Relaxed structures from a DFT study of the coincidence interface of Cu(001) with TiN(001)

They can include metastable forms and reference structures, such as a clean host or a free molecule. Learned potentials proposed many of the starting structures, and made any amorphous part.

A periodic cell (Cu104N36Ti36), relaxed in r2SCAN with the first 31 atoms held:
176
Lattice="-7.5849 5.0566 0 -5.0566 -7.5849 0 3.7924 -2.5283 23.6599" pbc="T T T"
Cu -4.975 -3.88 1.037
Cu -2.621 -1.349 1.037
Cu -10.025 -1.181 1.037
Cu -7.67 1.35 1.037
Cu -10.139 -3.789 1.299
Cu -7.581 -3.769 1.303
Cu -5.065 1.239 1.303
Cu -2.507 1.259 1.299
Cu -5.043 -6.358 1.376
Cu -5.096 -1.28 1.376
Cu -7.549 -1.25 1.376
Cu -7.602 3.828 1.376
Cu -2.53 -3.793 1.48
Ti -2.956 -7.203 22.516
Ti -5.434 -5.484 22.516
N -3.382 -5.057 22.521
Ti -1.306 -4.627 22.514
Ti -8.009 -3.839 22.52
Ti -3.755 -2.96 22.514
N -1.679 -2.529 22.521
Ti 0.374 -2.103 22.516
N 2.525 -1.683 22.519
Ti -2.104 -0.383 22.516
N -0.002 -0.001 22.476
Ti -4.636 1.308 22.52
N -2.529 1.681 22.519
N -0.867 -6.723 22.598
N 0.861 -4.191 22.6
N -5.921 -3.396 22.6
Ti -6.323 -1.265 22.554
N -4.194 -0.864 22.598
Cu -6.306 -5.05 3.035
Cu -8.871 -2.532 3.035
Cu -3.768 -0.031 3.034
Cu -6.336 2.488 3.032
Cu -3.787 -5.098 3.071
Cu -6.297 -2.576 3.073
Cu -11.347 -2.525 3.074
Cu -3.818 -2.549 3.072
Cu -1.264 -2.522 3.074
Cu -8.825 -0.014 3.07
Cu -6.339 0.011 3.078
Cu -1.297 -0.04 3.071
Cu -3.792 2.51 3.06
Cu -5.065 -6.36 4.86
Cu -10.113 -3.833 4.85
Cu -7.585 -3.824 4.852
Cu -5.048 -3.836 4.874
Cu -2.525 -3.826 4.869
Cu -10.099 -1.291 4.871
Cu -7.578 -1.31 4.861
Cu -5.053 -1.288 4.866
Cu -2.536 -1.305 4.876
Cu 0.012 -1.293 4.862
Cu -7.586 1.241 4.872
Cu -5.049 1.226 4.854
Cu -2.523 1.234 4.854
Cu -3.782 -7.634 6.661
Cu -6.32 -5.106 6.658
Cu -3.788 -5.116 6.672
Cu -8.848 -2.587 6.659
Cu -6.315 -2.578 6.667
Cu -3.792 -2.579 6.675
Cu -1.255 -2.574 6.677
Cu -8.837 -0.051 6.664
Cu -1.263 -0.055 6.665
Cu -6.316 -0.05 6.664
Cu -3.783 -0.042 6.672
Cu -6.311 2.477 6.659
Cu -3.788 2.477 6.657
Cu -5.053 -6.396 8.455
Cu -2.516 -6.4 8.465
Cu -10.103 -3.867 8.463
Cu -7.587 -3.862 8.459
Cu -5.064 -3.87 8.46
Cu -2.516 -3.873 8.455
Cu -7.589 -1.335 8.456
Cu -5.055 -1.319 8.463
Cu -2.515 -1.327 8.471
Cu 0.028 -1.327 8.465
Cu -7.561 1.198 8.461
Cu -5.051 1.212 8.466
Cu -2.521 1.218 8.461
Cu -6.346 -2.604 10.249
Cu -3.794 -2.637 10.211
Cu -1.207 -2.625 10.239
Cu -3.778 -0.035 10.237
Cu -3.754 -7.691 10.284
Cu -3.802 -5.184 10.255
Cu -1.247 -5.151 10.262
Cu -6.328 -5.139 10.28
Cu -8.85 -2.638 10.283
Cu -6.337 -0.077 10.267
Cu -1.242 -0.048 10.25
Cu -6.278 2.458 10.306
Cu -3.788 2.469 10.313
Cu -2.518 -1.338 11.883
Cu -2.482 -6.499 12.049
Cu -5.043 -3.896 12.049
Cu -2.524 -3.914 11.968
Cu -5.052 -1.403 11.967
Cu 0.05 -1.332 12.041
Cu -5.038 1.137 12.026
Cu -5.066 -6.455 12.086
Cu -7.567 -3.859 12.058
Cu 0.035 -3.857 12.147
Cu -7.649 -1.328 12.13
Cu -2.539 1.268 12.242
Cu -10.069 -3.978 12.436
Cu -3.694 -5.192 13.62
Cu -1.47 -2.571 13.604
Cu -6.27 -2.597 13.716
Cu -3.737 -0.389 13.676
Cu -1.241 -0.155 13.838
Cu -6.271 -0.129 13.781
Cu -6.096 -5.169 14.04
Cu -1.255 -5.007 14.093
Cu -3.851 -2.832 14.2
Cu -2.816 -7.367 14.3
Cu -8.287 -3.839 14.339
Cu 0.76 -1.962 14.275
Cu -4.688 1.719 14.322
N -5.501 -5.449 16.21
Ti -3.359 -5.043 16.236
N -1.262 -4.629 16.2
N -3.804 -2.924 16.228
Ti -1.691 -2.461 16.23
Ti -2.538 -9.23 16.343
Ti -5.074 -7.527 16.266
N -2.967 -7.149 16.268
Ti -0.777 -6.713 16.289
Ti 0.808 -4.209 16.274
N -8.03 -3.759 16.299
Ti -5.911 -3.362 16.272
N 0.429 -2.093 16.258
N -6.329 -1.244 16.281
Ti -4.278 -0.82 16.256
N -2.107 -0.392 16.254
N -4.633 1.302 16.283
Ti -2.529 1.643 16.271
N -2.536 -9.253 18.347
N -5.065 -7.566 18.295
N -0.843 -6.723 18.327
N -7.588 -5.888 18.309
Ti -5.478 -5.454 18.342
N -3.373 -5.037 18.295
Ti -1.276 -4.614 18.34
N 0.833 -4.2 18.327
N -5.902 -3.358 18.331
Ti -3.793 -2.933 18.337
N -1.694 -2.511 18.292
Ti 0.406 -2.091 18.346
N -4.223 -0.83 18.326
Ti -2.948 -7.136 18.351
Ti -8.006 -3.783 18.358
Ti -6.319 -1.253 18.384
Ti -2.124 -0.414 18.351
Ti -4.646 1.276 18.354
Ti -5.063 -7.572 20.436
Ti -7.58 -5.899 20.44
Ti -3.369 -5.052 20.435
Ti -1.693 -2.517 20.436
Ti 2.519 -1.679 20.442
N -2.95 -7.157 20.468
Ti -0.838 -6.728 20.466
N -5.477 -5.47 20.465
N -1.267 -4.628 20.468
Ti 0.835 -4.216 20.464
N -8.005 -3.785 20.481
Ti -5.9 -3.364 20.464
N -3.796 -2.942 20.465
N 0.412 -2.102 20.467
N -6.324 -1.26 20.512
Ti -4.226 -0.839 20.466
N -2.113 -0.415 20.471
N -4.642 1.267 20.48

A periodic cell (Cu104N36Ti36), relaxed in r2SCAN with the first 31 atoms held:
176
Lattice="-7.5849 5.0566 0 -5.0566 -7.5849 0 3.7924 -2.5283 23.6599" pbc="T T T"
Cu -4.975 -3.88 1.037
Cu -2.621 -1.349 1.037
Cu -10.025 -1.181 1.037
Cu -7.67 1.35 1.037
Cu -10.139 -3.789 1.299
Cu -7.581 -3.769 1.303
Cu -5.065 1.239 1.303
Cu -2.507 1.259 1.299
Cu -5.043 -6.358 1.376
Cu -5.096 -1.28 1.376
Cu -7.549 -1.25 1.376
Cu -7.602 3.828 1.376
Cu -2.53 -3.793 1.48
Ti -2.956 -7.203 22.516
Ti -5.434 -5.484 22.516
N -3.382 -5.057 22.521
Ti -1.306 -4.627 22.514
Ti -8.009 -3.839 22.52
Ti -3.755 -2.96 22.514
N -1.679 -2.529 22.521
Ti 0.374 -2.103 22.516
N 2.525 -1.683 22.519
Ti -2.104 -0.383 22.516
N -0.002 -0.001 22.476
Ti -4.636 1.308 22.52
N -2.529 1.681 22.519
N -0.867 -6.723 22.598
N 0.861 -4.191 22.6
N -5.921 -3.396 22.6
Ti -6.323 -1.265 22.554
N -4.194 -0.864 22.598
Cu -6.305 -5.04 3.033
Cu -8.87 -2.522 3.035
Cu -3.767 -0.022 3.031
Cu -6.333 2.496 3.033
Cu -3.786 -5.091 3.071
Cu -6.298 -2.565 3.073
Cu -11.343 -2.515 3.071
Cu -3.817 -2.54 3.07
Cu -1.263 -2.515 3.072
Cu -8.822 -0.005 3.07
Cu -6.34 0.019 3.076
Cu -1.295 -0.031 3.069
Cu -3.791 2.521 3.059
Cu -2.521 1.254 4.846
Cu -5.061 -6.342 4.856
Cu -10.109 -3.813 4.852
Cu -7.583 -3.803 4.853
Cu -5.048 -3.818 4.871
Cu -2.524 -3.811 4.866
Cu -10.096 -1.275 4.873
Cu -7.578 -1.292 4.867
Cu -5.053 -1.27 4.863
Cu -2.534 -1.286 4.868
Cu 0.018 -1.275 4.857
Cu -5.046 1.244 4.85
Cu -7.582 1.255 4.873
Cu -3.781 -7.602 6.661
Cu -6.318 -5.083 6.653
Cu -3.788 -5.089 6.668
Cu -8.847 -2.561 6.671
Cu -6.311 -2.552 6.669
Cu -3.788 -2.55 6.663
Cu -1.253 -2.543 6.66
Cu -8.835 -0.026 6.671
Cu -6.305 -0.024 6.669
Cu -3.776 -0.014 6.663
Cu -1.263 -0.023 6.655
Cu -6.301 2.504 6.654
Cu -3.781 2.502 6.652
Cu -5.053 -3.835 8.449
Cu -2.515 -3.816 8.439
Cu 0.016 -1.287 8.439
Cu -7.551 1.253 8.443
Cu -5.073 -6.354 8.463
Cu -2.531 -6.355 8.476
Cu -7.575 -3.851 8.457
Cu -10.105 -3.844 8.459
Cu -7.576 -1.299 8.456
Cu -5.024 -1.289 8.463
Cu -2.51 -1.285 8.464
Cu -5.021 1.245 8.468
Cu -2.517 1.241 8.475
Cu -3.823 -7.669 10.236
Cu -3.83 -5.09 10.248
Cu -1.255 -5.036 10.216
Cu -8.838 -2.618 10.216
Cu -6.291 -2.594 10.213
Cu -3.745 -2.597 10.247
Cu -1.2 -2.535 10.235
Cu -6.293 -0.009 10.211
Cu -6.337 -5.112 10.326
Cu -3.738 -0.025 10.291
Cu -1.273 -0.019 10.295
Cu -6.276 2.51 10.303
Cu -3.772 2.481 10.343
Cu -2.544 -6.436 11.811
Cu -7.562 -1.211 11.904
Cu -7.553 -3.732 12.035
Cu -5.043 -1.4 11.952
Cu -2.454 -1.351 12.037
Cu -5.06 1.149 12.022
Cu -5.122 -6.409 12.117
Cu -5.007 -3.895 12.139
Cu -2.435 -3.778 12.055
Cu 0.008 -3.741 12.124
Cu 0.045 -1.286 12.099
Cu -10.009 -3.999 12.442
Cu -2.578 1.414 12.494
Cu -3.449 -5.231 13.597
Cu -6.295 -2.51 13.737
Cu -8.888 -1.957 13.701
Cu -3.844 -0.393 13.682
Cu -6.387 -0.055 13.74
Cu -3.79 -7.586 13.867
Cu -1.342 -0.276 13.973
Cu -5.785 -5.29 14.238
Cu -1.194 -4.479 14.235
Cu -3.781 -2.864 14.163
Cu 0.448 -2.361 14.261
Cu -4.737 1.715 14.334
Cu -8.055 -4.123 14.351
N -5.498 -5.461 16.248
Ti -3.364 -5.075 16.232
N -1.266 -4.626 16.248
N -3.798 -2.931 16.213
Ti -4.277 -0.853 16.245
N -2.09 -0.416 16.205
Ti -2.555 -9.178 16.296
Ti -5.053 -7.568 16.281
N -2.972 -7.162 16.252
Ti -0.798 -6.726 16.271
Ti 0.834 -4.23 16.299
N -8.028 -3.785 16.304
Ti -5.909 -3.349 16.293
Ti -1.704 -2.481 16.271
N 0.415 -2.111 16.267
N -6.331 -1.257 16.284
N -4.642 1.279 16.284
Ti -2.544 1.613 16.276
N -2.537 -9.26 18.321
N -0.846 -6.735 18.332
Ti -5.482 -5.469 18.341
N -3.376 -5.046 18.298
Ti -1.277 -4.629 18.344
N 0.834 -4.208 18.342
N -5.906 -3.367 18.333
Ti -3.798 -2.948 18.34
N -1.696 -2.522 18.296
Ti 0.415 -2.105 18.346
N -4.222 -0.842 18.324
N -0.009 0.006 18.311
Ti -4.645 1.27 18.347
N -2.536 1.686 18.31
Ti -2.949 -7.14 18.366
Ti -8.014 -3.798 18.35
Ti -6.323 -1.259 18.392
Ti -2.126 -0.418 18.351
Ti -2.537 -9.261 20.442
Ti -5.061 -7.579 20.437
Ti -3.37 -5.062 20.44
Ti -1.698 -2.517 20.431
Ti -2.529 1.676 20.44
N -2.95 -7.163 20.475
Ti -0.841 -6.736 20.47
N -5.48 -5.474 20.464
N -1.267 -4.632 20.471
Ti 0.84 -4.222 20.467
N -8.007 -3.791 20.48
Ti -5.901 -3.362 20.463
N -3.798 -2.947 20.467
N 0.413 -2.107 20.468
N -6.325 -1.264 20.515
Ti -4.226 -0.842 20.468
N -2.114 -0.419 20.468
N -4.642 1.266 20.478

A periodic cell (Cu104N36Ti36), relaxed in r2SCAN with the first 31 atoms held:
176
Lattice="-7.5849 5.0566 0 -5.0566 -7.5849 0 3.7924 -2.5283 23.6599" pbc="T T T"
Cu -4.974 -3.882 1.037
Cu -2.62 -1.351 1.037
Cu -10.024 -1.183 1.037
Cu -7.669 1.348 1.037
Cu -10.138 -3.791 1.299
Cu -7.58 -3.771 1.303
Cu -5.064 1.237 1.303
Cu -2.506 1.257 1.299
Cu -5.042 -6.36 1.376
Cu -7.549 -1.252 1.376
Cu -5.095 -1.282 1.376
Cu -7.601 3.826 1.376
Cu -2.529 -3.795 1.48
Ti -2.955 -7.205 22.516
Ti -5.433 -5.486 22.516
N -3.381 -5.059 22.521
Ti -1.305 -4.629 22.514
Ti -8.009 -3.84 22.52
Ti -3.754 -2.962 22.514
N -1.678 -2.531 22.521
Ti 0.375 -2.105 22.516
N 2.526 -1.685 22.519
Ti -2.104 -0.385 22.516
N -0.001 -0.003 22.476
Ti -4.635 1.306 22.52
N -2.528 1.679 22.519
N -0.866 -6.725 22.598
N 0.861 -4.193 22.6
N -5.92 -3.397 22.6
Ti -6.322 -1.267 22.554
N -4.193 -0.866 22.598
Cu -6.305 -5.035 3.03
Cu -8.875 -2.516 3.03
Cu -3.769 -0.018 3.03
Cu -6.338 2.501 3.03
Cu -3.79 -5.084 3.07
Cu -6.3 -2.559 3.072
Cu -11.346 -2.508 3.069
Cu -3.819 -2.535 3.068
Cu -1.269 -2.507 3.07
Cu -8.825 0.001 3.068
Cu -6.344 0.025 3.072
Cu -1.297 -0.026 3.069
Cu -3.794 2.525 3.055
Cu -10.117 -3.801 4.842
Cu -7.591 -3.791 4.843
Cu -5.053 1.257 4.843
Cu -2.527 1.267 4.842
Cu -5.067 -6.329 4.855
Cu -5.052 -3.805 4.869
Cu -2.529 -3.795 4.866
Cu -10.103 -1.259 4.87
Cu -7.587 -1.277 4.86
Cu -5.057 -1.256 4.86
Cu -2.54 -1.274 4.87
Cu 0.008 -1.262 4.855
Cu -7.592 1.271 4.869
Cu -6.334 -5.061 6.644
Cu -6.325 -2.535 6.65
Cu -6.319 0.002 6.65
Cu -6.31 2.527 6.644
Cu -3.794 2.525 6.643
Cu -3.786 -7.585 6.653
Cu -3.796 -5.066 6.668
Cu -8.859 -2.546 6.658
Cu -3.794 -2.53 6.668
Cu -1.263 -2.525 6.668
Cu -8.85 -0.004 6.668
Cu -3.784 0.012 6.658
Cu -1.273 -0.005 6.653
Cu -5.085 -6.325 8.432
Cu -5.089 -3.804 8.438
Cu -7.586 -1.282 8.426
Cu -5.057 -1.252 8.426
Cu 0.026 -1.265 8.432
Cu -7.554 1.27 8.438
Cu -2.538 -6.343 8.466
Cu -10.105 -3.825 8.471
Cu -7.597 -3.817 8.455
Cu -2.529 -3.795 8.458
Cu -2.521 -1.247 8.466
Cu -5.047 1.283 8.455
Cu -2.538 1.291 8.471
Cu -3.811 -7.654 10.236
Cu -3.878 -5.095 10.206
Cu -1.222 -5.057 10.193
Cu -8.833 -2.576 10.229
Cu -6.331 -2.529 10.223
Cu -3.837 -2.533 10.193
Cu -1.181 -2.496 10.206
Cu -6.313 -0.005 10.223
Cu -3.811 0.042 10.229
Cu -1.248 0.064 10.236
Cu -6.376 -5.041 10.337
Cu -6.268 2.507 10.337
Cu -3.794 2.525 10.401
Cu -2.54 -6.407 11.825
Cu -2.529 -3.795 11.781
Cu -2.519 -1.184 11.825
Cu -5.099 -1.445 12.045
Cu -7.544 -1.089 12.045
Cu -5.105 -6.346 12.089
Cu -7.548 -3.591 12.081
Cu 0.047 -1.244 12.089
Cu -5.095 1.057 12.081
Cu -5.083 -3.879 12.174
Cu 0.024 -3.712 12.174
Cu -10.028 -4.072 12.558
Cu -2.615 1.538 12.558
Cu -3.324 -5.054 13.583
Cu -1.734 -2.536 13.583
Cu -8.894 -2.076 13.692
Cu -3.75 -0.458 13.692
Cu -3.775 -7.436 13.879
Cu -1.283 -0.155 13.879
Cu -0.917 -4.746 14.229
Cu -4.142 -2.844 14.229
Cu -6.322 -1.267 14.229
Cu -5.642 -5.344 14.284
Cu -7.939 -4.169 14.343
Cu 0.583 -2.247 14.284
Cu -4.704 1.635 14.343
Ti -3.368 -5.083 16.238
N -1.255 -4.643 16.247
N -3.804 -2.947 16.247
Ti -1.691 -2.508 16.238
Ti -2.539 -9.187 16.28
N -2.964 -7.166 16.256
Ti -0.836 -6.733 16.275
N -5.489 -5.477 16.279
Ti 0.856 -4.223 16.305
N -8.006 -3.79 16.274
Ti -5.915 -3.367 16.305
N 0.431 -2.113 16.279
N -6.322 -1.267 16.25
Ti -4.222 -0.858 16.275
N -2.095 -0.424 16.256
Ti -0.001 -0.003 16.291
N -4.638 1.256 16.274
Ti -2.52 1.597 16.28
N -0.841 -6.74 18.334
Ti -5.481 -5.476 18.349
N -3.372 -5.057 18.302
Ti -1.273 -4.633 18.349
N 0.842 -4.216 18.332
Ti -8.013 -3.803 18.35
N -5.9 -3.375 18.332
Ti -3.786 -2.957 18.349
N -1.687 -2.534 18.302
Ti 0.422 -2.114 18.349
N 2.525 -1.684 18.315
N -4.218 -0.851 18.334
N -0.001 -0.003 18.319
Ti -4.631 1.269 18.35
N -2.528 1.678 18.315
Ti -2.942 -7.153 18.371
Ti -6.322 -1.267 18.379
Ti -2.117 -0.437 18.371
Ti -2.529 -9.266 20.442
Ti -3.364 -5.065 20.443
Ti -1.695 -2.526 20.443
Ti -0.001 -0.003 20.441
Ti -2.53 1.675 20.442
N -2.949 -7.167 20.478
Ti -0.839 -6.742 20.47
N -5.475 -5.478 20.469
N -1.262 -4.638 20.472
Ti 0.842 -4.225 20.465
N -8.004 -3.794 20.478
Ti -5.901 -3.365 20.465
N -3.796 -2.953 20.472
N 0.417 -2.112 20.469
N -6.322 -1.267 20.505
Ti -4.22 -0.849 20.47
N -2.11 -0.424 20.478
N -4.64 1.26 20.478

A periodic cell (Cu106N36Ti36), relaxed in r2SCAN with the first 31 atoms held:
178
Lattice="-7.5849 5.0566 0 -5.0566 -7.5849 0 3.7924 -2.5283 23.6599" pbc="T T T"
Cu -4.976 -3.881 1.037
Cu -2.621 -1.35 1.037
Cu -10.025 -1.182 1.037
Cu -7.671 1.349 1.037
Cu -10.139 -3.79 1.299
Cu -7.581 -3.77 1.303
Cu -5.065 1.238 1.303
Cu -2.507 1.258 1.299
Cu -5.044 -6.359 1.376
Cu -7.55 -1.251 1.376
Cu -5.097 -1.281 1.376
Cu -7.603 3.827 1.376
Cu -2.531 -3.794 1.48
Ti -2.957 -7.204 22.516
Ti -5.435 -5.485 22.516
N -3.383 -5.058 22.521
Ti -1.306 -4.628 22.514
Ti -8.01 -3.84 22.52
Ti -3.755 -2.961 22.514
N -1.679 -2.53 22.521
Ti 0.373 -2.104 22.516
N 2.525 -1.684 22.519
Ti -2.105 -0.384 22.516
N -0.003 -0.002 22.476
Ti -4.637 1.307 22.52
N -2.53 1.68 22.519
N -0.867 -6.724 22.598
N 0.86 -4.192 22.6
N -5.922 -3.397 22.6
Ti -6.323 -1.266 22.554
N -4.194 -0.865 22.598
Cu -3.792 -5.083 3.043
Cu -6.307 -5.034 3.007
Cu -6.298 -2.561 3.046
Cu -11.343 -2.505 3.041
Cu -8.875 -2.515 3.006
Cu -3.822 -2.534 3.045
Cu -1.269 -2.506 3.043
Cu -8.825 0.002 3.045
Cu -6.348 0.029 3.046
Cu -3.772 -0.017 3.006
Cu -1.303 -0.027 3.041
Cu -6.34 2.502 3.007
Cu -3.795 2.526 3.032
Cu -5.069 -6.331 4.802
Cu -10.12 -3.798 4.796
Cu -7.589 -3.787 4.797
Cu -5.055 -3.805 4.823
Cu -2.531 -3.794 4.814
Cu -10.102 -1.26 4.817
Cu -7.582 -1.279 4.813
Cu -5.065 -1.253 4.813
Cu -2.545 -1.272 4.817
Cu 0.008 -1.257 4.802
Cu -7.591 1.273 4.823
Cu -5.057 1.255 4.797
Cu -2.527 1.266 4.796
Cu -3.794 -7.585 6.587
Cu -6.326 -5.064 6.574
Cu -3.795 -5.077 6.579
Cu -8.859 -2.535 6.583
Cu -6.325 -2.53 6.599
Cu -3.806 -2.527 6.587
Cu -1.267 -2.512 6.579
Cu -8.841 -0.005 6.587
Cu -6.322 -0.002 6.599
Cu -3.788 0.003 6.583
Cu -1.268 -0.004 6.587
Cu -6.321 2.532 6.574
Cu -3.795 2.526 6.553
Cu -7.617 -3.83 8.328
Cu -5.054 -3.827 8.337
Cu -2.531 -3.794 8.316
Cu -7.593 1.295 8.337
Cu -5.029 1.298 8.328
Cu -5.07 -6.326 8.369
Cu -2.53 -6.33 8.362
Cu -10.111 -3.81 8.358
Cu -7.603 -1.271 8.374
Cu -5.043 -1.261 8.374
Cu -2.532 -1.258 8.362
Cu 0.009 -1.263 8.369
Cu -2.536 1.278 8.358
Cu -6.331 -2.631 10.031
Cu -6.316 0.099 10.031
Cu -3.767 -7.604 10.127
Cu -3.79 -5.053 10.13
Cu -1.311 -5.009 10.115
Cu -8.86 -2.609 10.135
Cu -3.75 -2.58 10.115
Cu -1.272 -2.535 10.13
Cu -1.295 0.015 10.127
Cu -3.787 0.077 10.135
Cu -6.389 -5.06 10.162
Cu -6.258 2.528 10.162
Cu -3.795 2.526 10.279
Cu -5.135 -1.339 11.61
Cu -7.511 -1.193 11.61
Cu -5.116 -6.281 11.771
Cu 0.054 -1.307 11.771
Cu -2.48 -6.432 11.851
Cu -2.581 -1.157 11.851
Cu -4.994 -3.834 11.992
Cu -2.531 -3.794 12.023
Cu -0.068 -3.755 11.992
Cu -7.522 -3.731 12.004
Cu -5.125 1.199 12.004
Cu -10.02 -3.88 12.325
Cu -2.627 1.348 12.325
Cu -3.669 -5.376 13.557
Cu -1.393 -2.213 13.557
Cu -8.395 -1.733 13.601
Cu -4.252 -0.799 13.601
Cu -6.107 -2.519 13.66
Cu -6.54 -0.013 13.66
Cu -0.003 -0.002 13.661
Cu -6.042 -5.224 13.999
Cu 0.98 -2.365 13.999
Cu -1.374 -4.532 14.267
Cu -8.188 -3.994 14.343
Cu -3.688 -3.057 14.267
Cu -4.458 1.462 14.343
Cu -2.844 -7.563 14.379
Cu -2.218 -0.025 14.379
N -2.957 -7.175 16.31
Ti -0.781 -6.736 16.269
Ti -7.562 -5.862 16.343
N -5.492 -5.459 16.269
Ti -3.406 -5.072 16.265
N -1.265 -4.637 16.273
Ti 0.842 -4.222 16.279
N -8.013 -3.8 16.328
Ti -5.903 -3.366 16.279
N -3.797 -2.951 16.273
Ti -1.656 -2.517 16.265
N 0.43 -2.129 16.269
Ti 2.5 -1.726 16.343
N -6.323 -1.266 16.318
Ti -4.28 -0.852 16.269
N -2.105 -0.414 16.31
Ti -0.003 -0.002 16.259
N -4.633 1.267 16.328
N -0.844 -6.741 18.342
N -3.372 -5.057 18.313
N 0.837 -4.219 18.344
N -5.899 -3.369 18.344
N -1.69 -2.532 18.313
N -4.218 -0.847 18.342
N -0.003 -0.002 18.315
Ti -2.948 -7.163 18.359
N -7.584 -5.898 18.352
Ti -5.469 -5.475 18.374
Ti -1.272 -4.646 18.357
Ti -8.009 -3.777 18.384
Ti -3.789 -2.943 18.357
Ti 0.408 -2.113 18.374
N 2.522 -1.691 18.352
Ti -6.323 -1.266 18.403
Ti -2.114 -0.426 18.359
Ti -4.638 1.245 18.384
Ti -3.375 -5.062 20.447
Ti -1.687 -2.527 20.447
N -2.949 -7.166 20.475
Ti -0.832 -6.738 20.483
Ti -7.576 -5.9 20.451
N -5.475 -5.478 20.48
N -1.268 -4.638 20.477
Ti 0.837 -4.222 20.478
N -8.006 -3.79 20.492
Ti -5.898 -3.367 20.478
N -3.794 -2.951 20.477
N 0.413 -2.111 20.48
Ti 2.514 -1.688 20.451
N -6.323 -1.266 20.522
Ti -4.23 -0.85 20.483
N -2.113 -0.423 20.475
Ti -0.003 -0.002 20.451
N -4.641 1.258 20.492
